Relaxed structures from a DFT study of interstitial H in amorphous In-Ga-Zn oxide (In:Ga:Zn = 3:2:1)

They can include metastable forms and reference structures, such as a clean host or a free molecule. Learned potentials proposed many of the starting structures, and made any amorphous part.

A periodic cell (Ga24HIn36O102Zn12, charge -1), relaxed in r2SCAN:
175
Lattice="13.0278 0 0 0 13.0278 0 0 0 13.0278" pbc="T T T"
Ga 2.787 5.621 0.141
O 7.725 5.585 0.102
In 6.249 11.338 0.059
O 8.742 10.103 0.175
In 3.627 0.843 0.391
O 7.026 2.802 0.368
O 9.005 1.04 0.461
O 4.479 6.103 0.724
O 9.714 7.751 0.659
Ga 10.502 9.652 0.741
O 3.902 3.053 0.849
In 12.768 5.115 0.848
O 11.126 11.409 0.909
Ga 2.826 10.631 1.109
O 5.575 0.084 1.291
In 7.701 8.509 1.29
O 1.137 9.92 1.27
In 10.488 2.363 1.354
O 1.761 4.842 1.398
Zn 7.585 4.453 1.657
O 0.495 12.703 1.724
O 3.574 8.713 1.78
O 6.429 10.198 1.845
In 7.384 1.224 1.85
O 11.516 4.004 1.992
Ga 2.612 3.285 2.14
O 0.954 2.507 2.349
O 3.075 0.9 2.418
O 12.337 6.575 2.364
In 12.685 10.926 2.388
O 8.677 2.937 2.517
Ga 4.969 6.137 2.522
O 11.251 9.344 2.517
In 10.375 7.245 2.624
O 3.797 11.181 2.592
O 8.78 5.859 2.721
Ga 4.982 9.511 2.742
O 6.028 7.682 2.831
Ga 1.308 0.792 2.878
O 6.083 4.74 2.904
O 11.27 1.434 3.055
O 8.729 8.665 3.246
O 8.467 12.893 3.188
In 4.794 12.997 3.253
Zn 2.742 7.899 3.406
O 6.204 1.586 3.64
In 12.466 3.078 3.674
O 3.572 6.179 3.691
O 3.429 3.282 3.784
Ga 10.157 0.248 3.869
O 11.293 11.799 4.043
In 9.115 4.312 4.05
O 0.98 10.916 4.212
Zn 7.656 11.489 4.249
In 7.459 7.412 4.335
In 5.493 3.413 4.412
In 12.751 6.411 4.415
O 4.075 9.243 4.355
Zn 2.899 11.041 4.402
O 0.667 4.553 4.521
O 1.181 7.868 4.464
O 0.65 0.906 4.616
In 10.537 9.731 4.565
O 5.847 11.727 4.718
O 11.035 4.239 4.756
O 10.959 7.62 4.794
Zn 7.76 1.489 5.04
In 2.647 4.757 5.024
O 3.56 12.873 5.035
O 7.528 3.6 5.294
O 9.624 1.122 5.404
O 8.655 6.091 5.411
O 8.973 10.781 5.425
In 12.786 12.114 5.506
O 6.865 8.796 5.909
In 1.038 9.277 5.904
In 2.138 1.069 6.098
O 12.149 10.179 6.116
O 4.408 3.925 6.183
In 4.869 9.603 6.204
Ga 5.16 12.849 6.227
O 6.451 1.081 6.389
O 6.162 6.161 6.395
Ga 11.491 4.341 6.529
O 2.781 10.303 6.481
Ga 7.638 5.028 6.604
O 2.453 6.036 6.635
O 12.362 6.008 6.639
In 10.161 6.928 6.723
O 12.089 2.695 7.008
Zn 10.551 1.402 7.058
Zn 4.354 5.884 7.096
O 0.976 12.628 7.137
O 1.842 2.838 7.158
In 8.412 10.12 7.294
O 3.801 0.688 7.435
O 9.941 4.856 7.359
O 5.144 11.338 7.383
Ga 6.646 7.687 7.475
O 10.096 8.86 7.46
Ga 1 6.366 7.715
O 4.713 7.929 7.661
O 0.566 8.256 7.696
Zn 7.184 1.944 7.912
In 3.832 2.912 7.958
O 8.267 6.852 7.962
Zn 11.822 9.471 7.973
In 3.044 11.718 8.047
O 7.424 4.025 8.101
O 11.206 12.955 8.193
O 9.06 1.775 8.314
Ga 0.344 3.032 8.318
O 7.937 11.789 8.509
O 7.003 9.194 8.561
O 0.681 4.831 8.861
O 4.326 4.916 8.9
O 5.624 2.255 9.071
In 0.013 12.701 9.148
In 9.326 3.815 9.169
O 2.345 7.087 9.251
Ga 3.896 8.233 9.289
O 12.459 10.535 9.399
In 6.079 10.976 9.351
In 9.453 12.921 9.368
O 3.863 10.017 9.481
O 11.328 3.647 9.619
Zn 0.898 8.453 9.713
O 1.939 12.183 9.688
O 0.251 1.832 9.775
O 3.099 2.242 9.826
In 6.23 4.267 9.803
Ga 8.512 7.046 9.781
O 12.324 7.38 9.926
Ga 4.579 1.176 10.182
Ga 3.356 5.791 10.221
O 4.681 12.392 10.167
O 6.928 6.292 10.302
In 12.233 5.375 10.409
O 9.738 5.757 10.38
O 7.895 3.228 10.641
O 9.261 8.468 10.687
O 4.387 7.273 10.826
O 9.764 11.434 10.918
O 9.835 1.185 11.017
In 3.017 11.143 11.121
In 1.706 2.901 11.171
O 1.345 9.64 11.233
O 6.783 10.366 11.197
Ga 12.685 10.513 11.22
In 11.593 2.412 11.265
Zn 11.05 7.912 11.268
Ga 8.575 10.068 11.333
O 2.613 4.788 11.516
O 12.696 12.313 11.533
O 5.376 4.66 11.682
O 4.924 1.583 11.925
O 13.012 3.938 11.885
Ga 8.518 2.368 12.116
Ga 6.364 6.251 12.077
O 11.664 6.199 12.391
O 11.895 9.269 12.399
In 9.653 5.646 12.544
H 7.296 12.612 12.453
In 10.369 12.682 12.529
O 9.986 3.511 12.568
O 1.735 1.533 12.667
O 2.166 7.299 12.718
O 4.217 10.283 12.723
Ga 5.341 3.192 12.761
O 6.309 7.929 12.841
In 4.201 8.155 12.831
O 2.451 12.111 12.944
Ga 0.491 0.214 12.974
O 11.851 1.249 13.002
Zn 0.811 8.588 12.97

A periodic cell (Ga24HIn36O102Zn12, charge -1), relaxed in HSE06:
175
Lattice="13.0278 0 0 0 13.0278 0 0 0 13.0278" pbc="T T T"
Ga 2.78 5.627 0.126
O 7.745 5.578 0.107
In 6.232 11.336 0.051
O 8.757 10.107 0.171
In 3.621 0.846 0.396
O 7.02 2.791 0.368
O 8.997 1.038 0.478
O 4.461 6.1 0.735
O 9.729 7.768 0.657
Ga 10.513 9.652 0.74
O 3.887 3.051 0.829
In 12.755 5.126 0.846
O 11.138 11.409 0.9
Ga 2.848 10.637 1.099
O 5.585 0.094 1.299
In 7.712 8.528 1.264
O 1.154 9.942 1.26
In 10.473 2.359 1.363
O 1.741 4.845 1.367
Zn 7.58 4.461 1.669
O 0.504 12.713 1.719
O 3.577 8.716 1.779
O 6.415 10.182 1.808
In 7.38 1.231 1.861
O 11.523 3.992 1.962
Ga 2.606 3.302 2.12
O 3.084 0.896 2.417
O 0.964 2.514 2.372
O 12.304 6.562 2.38
In 12.699 10.933 2.373
O 8.674 2.95 2.522
Ga 4.959 6.146 2.528
O 11.262 9.366 2.528
In 10.36 7.259 2.615
O 3.814 11.183 2.58
O 8.781 5.869 2.746
Ga 4.985 9.505 2.737
O 6.015 7.685 2.843
Ga 1.32 0.798 2.878
O 6.072 4.751 2.91
O 11.269 1.462 3.068
O 8.718 8.666 3.199
O 8.477 12.928 3.22
In 4.801 12.999 3.247
Zn 2.744 7.915 3.419
O 6.192 1.601 3.64
In 12.458 3.117 3.647
O 3.564 6.193 3.695
O 3.433 3.328 3.75
Ga 10.174 0.272 3.894
In 9.1 4.32 4.06
O 11.303 11.816 4.06
O 0.993 10.898 4.194
In 7.478 7.429 4.303
Zn 7.683 11.499 4.266
In 5.479 3.419 4.401
In 12.739 6.436 4.416
O 4.079 9.27 4.359
Zn 2.912 11.046 4.393
O 0.654 4.578 4.51
O 1.176 7.874 4.479
O 0.689 0.871 4.618
In 10.577 9.741 4.573
O 5.869 11.758 4.697
O 11.013 4.223 4.754
O 10.931 7.628 4.789
Zn 7.757 1.489 5.041
In 2.637 4.768 5.002
O 3.573 12.873 5.032
O 7.514 3.607 5.288
O 9.627 1.121 5.428
O 8.615 6.102 5.422
O 8.975 10.72 5.425
In 12.825 12.095 5.482
O 6.834 8.759 5.88
In 1.057 9.271 5.921
In 2.142 1.039 6.114
O 12.177 10.171 6.106
O 4.381 3.896 6.169
In 4.861 9.581 6.215
Ga 5.171 12.838 6.215
O 6.471 1.055 6.402
Ga 11.482 4.356 6.521
O 6.134 6.132 6.454
O 2.78 10.299 6.495
Ga 7.608 5.019 6.602
O 2.437 6.01 6.633
O 12.35 6.02 6.611
In 10.129 6.933 6.714
O 12.076 2.723 7.025
Zn 10.55 1.41 7.084
Zn 4.328 5.868 7.117
O 0.962 12.618 7.132
O 1.844 2.799 7.169
In 8.44 10.113 7.313
O 3.805 0.672 7.43
O 9.945 4.879 7.364
O 5.15 11.324 7.365
Ga 6.641 7.681 7.457
O 10.112 8.854 7.461
Ga 0.978 6.355 7.695
O 4.707 7.934 7.665
O 0.571 8.243 7.7
Zn 7.18 1.939 7.923
In 3.827 2.9 7.958
O 8.264 6.879 7.971
Zn 11.842 9.465 7.97
O 7.433 4.027 8.108
In 3.073 11.709 8.054
O 11.21 12.98 8.238
O 9.053 1.774 8.34
Ga 0.35 3.024 8.311
O 6.987 9.213 8.515
O 7.97 11.768 8.528
O 0.646 4.832 8.836
O 4.326 4.897 8.912
O 5.615 2.262 9.075
In 0.023 12.696 9.145
In 9.319 3.819 9.166
O 2.365 7.081 9.251
Ga 3.907 8.233 9.298
In 6.093 10.979 9.342
O 12.437 10.551 9.401
In 9.462 12.927 9.387
O 3.873 10.015 9.487
O 11.296 3.651 9.655
Zn 0.911 8.412 9.73
O 1.944 12.159 9.669
O 0.246 1.84 9.774
O 3.094 2.237 9.826
In 6.235 4.266 9.805
Ga 8.507 7.054 9.785
O 12.335 7.356 9.956
O 4.685 12.392 10.136
Ga 4.574 1.174 10.18
Ga 3.367 5.791 10.225
O 6.935 6.283 10.312
In 12.234 5.36 10.41
O 9.73 5.77 10.382
O 7.899 3.242 10.648
O 9.258 8.481 10.681
O 4.392 7.27 10.83
O 9.758 11.456 10.938
O 9.82 1.185 11.039
In 3.02 11.141 11.112
In 1.704 2.892 11.173
O 1.343 9.647 11.217
O 6.792 10.373 11.185
Ga 12.686 10.519 11.211
In 11.584 2.409 11.271
Zn 11.044 7.903 11.279
Ga 8.58 10.08 11.334
O 2.612 4.785 11.508
O 12.72 12.313 11.534
O 5.391 4.65 11.688
O 4.909 1.572 11.925
O 13.014 3.929 11.869
Ga 8.514 2.365 12.118
Ga 6.38 6.233 12.083
O 11.647 6.169 12.395
O 11.9 9.275 12.39
In 9.65 5.611 12.517
H 7.283 12.601 12.46
In 10.347 12.685 12.549
O 9.979 3.497 12.58
O 1.728 1.526 12.663
O 2.18 7.309 12.712
O 4.218 10.264 12.707
Ga 5.339 3.176 12.757
In 4.214 8.145 12.84
O 6.311 7.902 12.857
O 2.497 12.112 12.933
Ga 0.47 0.228 12.975
O 11.831 1.244 12.999
Zn 0.835 8.616 12.956

A periodic cell (Ga24HIn36O102Zn12, charge -1), relaxed in r2SCAN:
175
Lattice="13.0278 0 0 0 13.0278 0 0 0 13.0278" pbc="T T T"
O 7.614 5.809 0.139
Ga 2.784 5.624 0.215
In 3.659 0.835 0.316
O 8.935 1.006 0.305
O 7.021 2.861 0.304
O 8.538 10.222 0.298
In 6.22 11.034 0.292
O 9.737 7.933 0.702
O 4.504 6.072 0.79
Ga 10.389 9.793 0.825
O 4 3.01 0.929
In 12.843 5.142 0.975
O 11.06 11.52 0.959
O 5.742 12.925 1.143
Ga 2.78 10.654 1.176
O 1.116 9.907 1.292
In 10.52 2.343 1.357
In 7.7 8.341 1.412
Zn 7.534 4.431 1.538
O 1.835 4.833 1.511
O 0.523 12.682 1.694
In 7.437 1.218 1.803
O 11.679 3.881 2.018
O 3.577 8.632 1.969
Ga 2.697 3.281 2.208
O 9.304 5.626 2.187
O 6.515 10.184 2.223
O 3.171 0.794 2.34
O 1.068 2.447 2.327
O 8.685 2.9 2.416
In 12.662 10.932 2.427
O 12.435 6.588 2.475
Ga 4.975 6.085 2.595
O 11.132 9.466 2.588
O 3.815 11.115 2.641
In 10.49 7.353 2.677
Ga 1.407 0.732 2.834
O 6.179 4.745 2.931
Ga 4.959 9.446 2.933
O 11.269 1.334 3.013
O 5.989 7.635 2.964
O 8.507 12.823 3.009
In 4.86 12.93 3.188
O 8.651 8.412 3.309
O 6.221 1.547 3.527
Zn 2.764 7.808 3.583
In 12.553 2.945 3.695
Ga 10.138 0.139 3.817
In 9.209 4.348 3.842
O 3.601 6.07 3.789
Zn 7.56 11.295 3.805
O 3.465 3.158 3.886
O 11.353 11.775 4.13
O 0.997 10.92 4.224
In 5.583 3.349 4.404
In 12.822 6.374 4.514
O 4.062 9.219 4.545
Zn 2.902 10.997 4.488
O 0.7 0.949 4.559
O 0.711 4.482 4.588
In 7.305 7.475 4.61
O 1.227 7.85 4.644
O 11.013 3.981 4.716
O 11.092 7.705 4.742
O 5.876 11.758 4.657
In 10.543 9.778 4.792
O 3.549 12.858 4.992
Zn 7.822 1.502 5.089
O 7.655 3.584 5.16
In 2.686 4.653 5.164
O 8.773 6.08 5.199
O 8.825 10.908 5.203
O 9.641 0.995 5.374
In 12.899 12.169 5.516
In 2.226 1.188 5.996
O 6.814 8.934 6.079
In 0.989 9.234 6.098
Ga 5.178 12.822 6.119
O 4.595 3.976 6.181
O 6.362 1.17 6.282
O 12.246 10.327 6.318
O 6.453 6.286 6.413
Ga 11.399 4.307 6.462
Ga 7.859 4.938 6.506
In 4.749 9.519 6.455
O 12.151 5.987 6.576
In 10.225 6.991 6.633
O 2.72 10.32 6.619
O 2.713 6.005 6.726
O 9.983 9.046 6.883
Zn 10.625 1.334 6.973
O 12.099 2.722 7.038
O 1.96 2.975 7.058
Zn 4.64 5.867 7.109
In 8.273 10.433 7.141
O 1.059 12.812 7.138
O 9.783 4.776 7.227
O 3.838 0.775 7.366
O 5.079 11.386 7.381
Ga 6.855 7.817 7.681
O 0.871 8.067 7.798
In 3.998 2.918 7.915
O 4.912 7.872 7.893
Zn 7.137 1.3 8.046
O 7.435 4.065 8.04
Ga 1.491 6.343 8.036
Zn 11.178 10.229 7.985
In 3.027 11.899 8.032
O 8.523 7.063 8.08
O 9.073 1.66 8.175
Ga 0.442 3.12 8.228
O 11.289 12.944 8.18
H 9.695 11.058 8.274
O 7.112 9.479 8.637
O 7.544 12.359 8.565
O 0.725 4.853 8.906
O 4.497 4.871 8.909
In 9.309 3.594 8.975
O 5.713 2.176 9.09
In 0.057 12.817 9.167
In 9.476 12.875 9.335
O 12.409 10.476 9.416
In 5.997 11.122 9.42
O 2.608 6.914 9.489
Ga 4.01 8.146 9.51
O 11.233 3.803 9.631
Zn 0.581 8.731 9.561
O 0.264 1.932 9.704
O 4.021 9.931 9.676
O 1.872 12.064 9.682
O 3.12 2.328 9.77
In 6.378 4.255 9.763
Ga 8.665 7.079 9.924
O 12.283 7.469 10.111
O 4.488 12.445 10.125
Ga 4.553 1.228 10.183
O 6.997 6.381 10.238
Ga 3.683 5.614 10.407
In 12.161 5.484 10.503
O 7.991 3.239 10.595
O 9.882 6.017 10.782
O 9.199 8.636 10.768
O 9.929 1.235 10.918
O 9.76 11.493 10.962
In 1.683 2.955 11.111
O 4.578 7.194 11.066
In 2.968 11.074 11.146
In 11.583 2.535 11.244
O 1.266 9.662 11.247
Ga 12.603 10.549 11.261
O 6.835 10.91 11.348
Ga 8.534 10.187 11.432
Zn 10.95 7.9 11.475
O 12.682 12.362 11.523
O 2.716 4.717 11.637
O 5.405 4.71 11.594
O 4.956 1.623 11.914
O -0.001 3.995 11.855
Ga 6.337 6.453 11.982
Ga 8.557 2.417 12.092
O 11.819 9.372 12.479
In 10.458 12.771 12.479
O 1.784 1.522 12.562
O 9.989 3.533 12.634
O 11.736 6.238 12.628
Ga 5.323 3.266 12.725
O 2.153 7.302 12.83
O 4.183 10.228 12.848
O 6.29 8.147 12.906
Zn 0.747 8.589 12.947
O 2.474 12.099 12.947
Ga 0.507 0.266 12.963
O 11.894 1.323 12.974
In 9.697 5.684 12.951
In 4.145 8.123 13.026

A periodic cell (Ga24HIn36O102Zn12, charge -1), relaxed in HSE06:
175
Lattice="13.0278 0 0 0 13.0278 0 0 0 13.0278" pbc="T T T"
In 4.172 8.102 0.02
O 7.636 5.733 0.105
Ga 2.778 5.626 0.195
In 3.619 0.848 0.315
O 8.932 1.018 0.321
O 7.002 2.836 0.308
O 8.578 10.221 0.306
In 6.167 11.061 0.295
O 9.748 7.928 0.696
O 4.487 6.056 0.807
Ga 10.419 9.79 0.808
O 3.967 3.011 0.901
O 11.094 11.519 0.929
In 12.834 5.163 1.017
Ga 2.802 10.657 1.161
O 5.762 12.933 1.157
O 1.135 9.921 1.271
In 10.508 2.356 1.367
In 7.72 8.398 1.39
Zn 7.519 4.422 1.542
O 1.819 4.844 1.487
O 0.537 12.697 1.67
In 7.443 1.218 1.822
O 11.69 3.871 2.017
O 3.583 8.623 1.98
Ga 2.688 3.306 2.194
O 9.321 5.62 2.195
O 6.506 10.172 2.186
O 3.174 0.783 2.336
O 1.077 2.456 2.339
O 8.678 2.909 2.418
In 12.683 10.94 2.396
O 12.415 6.59 2.508
Ga 4.957 6.095 2.609
O 11.151 9.478 2.575
O 3.839 11.112 2.623
In 10.479 7.363 2.67
Ga 1.413 0.738 2.826
O 6.168 4.759 2.939
Ga 4.963 9.44 2.934
O 11.269 1.35 3.012
O 5.961 7.639 2.998
O 8.529 12.832 3.013
In 4.864 12.935 3.179
O 8.631 8.378 3.269
O 6.208 1.554 3.527
Zn 2.765 7.824 3.609
In 12.556 2.958 3.69
Ga 10.157 0.15 3.823
In 9.21 4.353 3.839
O 3.582 6.081 3.799
Zn 7.581 11.314 3.807
O 3.474 3.201 3.854
O 11.373 11.783 4.127
O 1.023 10.964 4.16
In 5.579 3.352 4.389
In 12.819 6.403 4.529
Zn 2.919 11.003 4.472
O 0.725 0.953 4.553
O 0.7 4.504 4.587
In 7.307 7.46 4.584
O 4.073 9.25 4.559
O 5.891 11.772 4.633
O 10.988 3.926 4.72
O 11.068 7.72 4.727
O 1.213 7.883 4.663
In 10.607 9.788 4.783
O 3.567 12.862 4.991
Zn 7.848 1.525 5.142
O 7.653 3.589 5.152
In 2.678 4.653 5.151
O 8.761 6.082 5.2
O 8.842 10.824 5.173
O 9.657 0.963 5.393
In 12.947 12.159 5.473
In 2.229 1.169 6.004
O 6.812 8.894 6.057
Ga 5.194 12.814 6.106
O 4.581 3.943 6.168
In 1.015 9.221 6.153
O 6.393 1.133 6.309
O 12.289 10.336 6.296
O 6.451 6.264 6.427
Ga 11.368 4.301 6.453
Ga 7.854 4.926 6.508
O 12.097 5.987 6.536
In 4.759 9.524 6.468
In 10.207 6.993 6.616
O 2.724 10.323 6.635
O 2.715 5.978 6.727
O 10.053 9.038 6.898
Zn 10.636 1.304 7
O 1.959 2.953 7.05
O 12.076 2.737 7.064
Zn 4.64 5.836 7.108
In 8.316 10.308 7.094
O 1.045 12.815 7.123
O 9.761 4.779 7.225
O 3.836 0.773 7.36
O 5.084 11.386 7.372
Ga 6.836 7.793 7.666
O 0.891 8.04 7.818
In 3.986 2.913 7.916
O 4.911 7.877 7.891
O 7.435 4.063 8.047
Zn 11.187 10.317 7.965
In 3.045 11.91 8.03
Zn 7.115 1.293 8.095
Ga 1.53 6.328 8.065
O 8.521 7.101 8.083
O 9.08 1.66 8.174
Ga 0.449 3.12 8.214
H 9.611 11.12 8.187
O 11.274 12.9 8.228
O 7.084 9.503 8.58
O 7.492 12.463 8.761
O 0.71 4.851 8.886
O 4.505 4.854 8.912
In 9.297 3.576 8.963
O 5.681 2.196 9.102
In 0.065 12.836 9.167
O 12.39 10.457 9.427
In 6.007 11.133 9.437
In 9.449 12.902 9.373
O 2.649 6.898 9.493
Ga 4.039 8.137 9.529
Zn 0.548 8.739 9.559
O 1.856 12.025 9.648
O 0.249 1.936 9.684
O 11.183 3.834 9.671
O 4.047 9.918 9.703
O 3.097 2.317 9.762
In 6.381 4.243 9.764
Ga 8.656 7.102 9.929
O 4.461 12.442 10.096
Ga 4.534 1.223 10.181
O 7.01 6.363 10.242
O 12.322 7.445 10.161
Ga 3.712 5.602 10.418
In 12.164 5.476 10.526
O 7.989 3.229 10.592
O 9.177 8.674 10.743
O 9.896 6.097 10.818
O 9.921 1.249 10.939
O 9.743 11.518 10.979
In 1.673 2.95 11.101
O 4.6 7.178 11.077
In 2.964 11.071 11.131
O 1.261 9.685 11.241
In 11.558 2.551 11.251
Ga 12.599 10.567 11.263
O 6.812 10.874 11.381
Zn 10.933 7.904 11.454
Ga 8.531 10.207 11.45
O 12.684 12.377 11.512
O 2.713 4.711 11.626
O 5.404 4.689 11.592
O -0.001 3.974 11.823
O 4.922 1.604 11.915
Ga 6.359 6.417 11.987
Ga 8.548 2.43 12.105
O 1.757 1.51 12.541
O 11.816 9.372 12.458
In 10.431 12.782 12.495
Ga 5.314 3.242 12.719
O 9.977 3.537 12.65
O 11.742 6.196 12.652
O 2.182 7.312 12.821
O 4.188 10.193 12.845
O 6.309 8.084 12.932
Zn 0.781 8.608 12.919
O 2.536 12.092 12.929
Ga 0.453 0.299 12.959
O 11.86 1.332 12.972
In 9.706 5.685 12.963

A periodic cell (Ga24HIn36O102Zn12, charge -1), relaxed in r2SCAN:
175
Lattice="13.0278 0 0 0 13.0278 0 0 0 13.0278" pbc="T T T"
Zn 0.702 8.618 0.017
Ga 2.733 5.647 0.102
O 7.58 5.87 0.189
In 3.661 0.826 0.319
O 8.932 0.958 0.296
O 7.05 2.836 0.325
O 8.515 10.143 0.278
In 6.241 10.996 0.317
O 4.443 6.101 0.681
O 9.74 7.887 0.685
O 3.951 3.003 0.861
In 12.754 5.104 0.871
Ga 10.352 9.748 0.865
O 10.985 11.482 1.013
Ga 2.765 10.642 1.189
O 5.767 12.899 1.163
In 10.501 2.304 1.34
In 7.643 8.238 1.34
O 1.083 9.932 1.348
O 1.765 4.823 1.36
Zn 7.57 4.398 1.564
O 0.487 12.695 1.722
In 7.454 1.156 1.82
O 3.497 8.675 1.862
O 11.651 3.856 1.994
Ga 2.625 3.32 2.124
O 9.271 5.498 2.197
O 6.498 10.134 2.225
O 3.188 0.734 2.343
O 1.046 2.415 2.276
O 12.369 6.598 2.35
In 12.617 10.958 2.447
O 8.688 2.817 2.475
Ga 4.904 6.045 2.493
O 11.12 9.406 2.643
O 3.826 11.103 2.641
In 10.397 7.269 2.665
Ga 1.425 0.726 2.846
O 6.095 4.696 2.825
O 5.891 7.594 2.851
Ga 4.926 9.385 2.858
O 11.248 1.344 3.031
O 8.459 12.777 3.142
O 8.548 8.216 3.239
In 4.884 12.868 3.209
Zn 2.71 7.818 3.473
O 6.204 1.476 3.571
O 3.49 6.061 3.633
In 12.546 2.94 3.674
O 3.422 3.186 3.779
Ga 10.138 0.142 3.852
In 9.213 4.272 3.909
Zn 7.598 11.219 4.022
O 1.016 10.992 4.215
O 11.358 11.785 4.159
In 5.49 3.324 4.303
O 0.767 4.49 4.381
In 12.823 6.352 4.376
In 7.155 7.385 4.548
O 1.154 7.906 4.509
O 4.02 9.173 4.469
Zn 2.904 11.066 4.451
O 0.704 0.97 4.568
O 11.086 4.168 4.737
O 10.995 7.548 4.796
In 10.703 9.697 4.826
O 5.839 11.641 4.79
Zn 7.788 1.439 5.042
O 3.6 12.92 5.015
O 7.539 3.513 5.112
In 2.686 4.682 5.095
O 8.627 5.966 5.285
O 8.932 10.644 5.267
O 9.633 1.053 5.37
In 12.877 12.168 5.563
In 2.2 1.215 6.027
O 6.099 6.149 5.988
O 6.805 8.886 5.983
In 1.157 9.252 6.011
O 4.495 3.899 6.115
In 4.937 9.803 6.203
O 12.336 10.221 6.236
Ga 5.168 12.921 6.211
O 6.519 1.064 6.418
Ga 7.426 4.924 6.361
Ga 11.573 4.419 6.492
O 12.615 5.954 6.515
O 2.589 6.095 6.636
In 9.992 6.974 6.64
O 2.832 10.369 6.57
Zn 10.599 1.479 6.964
O 12.139 2.761 6.984
O 1.877 2.992 7.099
Zn 4.493 6.088 7.055
O 1.092 12.774 7.135
O 10.21 8.958 7.196
O 3.82 0.837 7.398
O 10.155 5.061 7.446
In 8.914 10.717 7.393
O 5.113 11.487 7.47
Ga 1.076 6.33 7.669
Ga 6.874 8.223 7.726
O 0.63 8.203 7.794
In 3.878 3.035 7.921
O 4.997 7.997 7.86
O 7.482 4.199 8.01
O 8.275 7.102 8.04
O 11.314 0.021 8.062
Zn 7.197 1.715 8.096
Zn 11.899 9.351 8.052
In 3.032 11.917 8.059
O 9.124 1.852 8.21
Ga 0.365 3.107 8.311
O 7.274 9.786 8.628
O 4.423 5.016 8.829
O 0.7 4.902 8.904
O 5.616 2.37 9.063
In 9.359 3.839 9.053
In 13.026 12.73 9.125
In 9.508 12.878 9.236
O 2.502 7.139 9.316
Ga 4.054 8.233 9.433
O 12.306 10.604 9.415
O 7.258 13.01 9.449
In 5.955 11.192 9.475
O 11.345 3.686 9.592
O 0.278 1.875 9.75
In 6.318 4.348 9.748
O 4.041 10.001 9.702
O 1.828 12.03 9.679
O 3.085 2.4 9.793
Zn 0.961 8.304 9.835
Ga 8.585 7.025 9.88
O 12.254 7.477 10.069
O 4.416 12.522 10.127
Ga 4.523 1.308 10.153
Ga 3.442 5.753 10.212
H 7.108 0.333 10.339
O 6.927 6.387 10.298
In 12.11 5.445 10.427
O 7.933 3.207 10.549
O 9.734 5.734 10.511
O 9.191 8.503 10.811
O 9.923 1.173 10.908
O 9.714 11.446 10.932
O 4.464 7.198 10.978
In 11.597 2.447 11.229
In 1.658 2.956 11.155
Ga 12.641 10.49 11.197
In 2.95 11.126 11.162
O 1.304 9.621 11.268
Ga 8.523 10.123 11.403
O 6.805 10.827 11.365
O 2.631 4.8 11.498
Zn 10.972 7.925 11.508
O 5.409 4.671 11.626
O 12.669 12.293 11.585
O 4.998 1.582 11.901
O 12.983 3.994 11.874
Ga 8.548 2.364 12.038
Ga 6.225 6.397 12.025
In 10.465 12.693 12.449
O 11.59 6.194 12.484
O 11.845 9.367 12.494
O 1.779 1.501 12.567
O 9.957 3.495 12.599
Ga 5.354 3.225 12.728
O 2.066 7.321 12.739
In 9.603 5.619 12.834
O 6.207 8.13 12.845
O 4.169 10.27 12.831
In 4.07 8.165 12.917
Ga 0.512 0.226 12.978
O 11.876 1.282 12.976
O 2.43 12.098 12.976
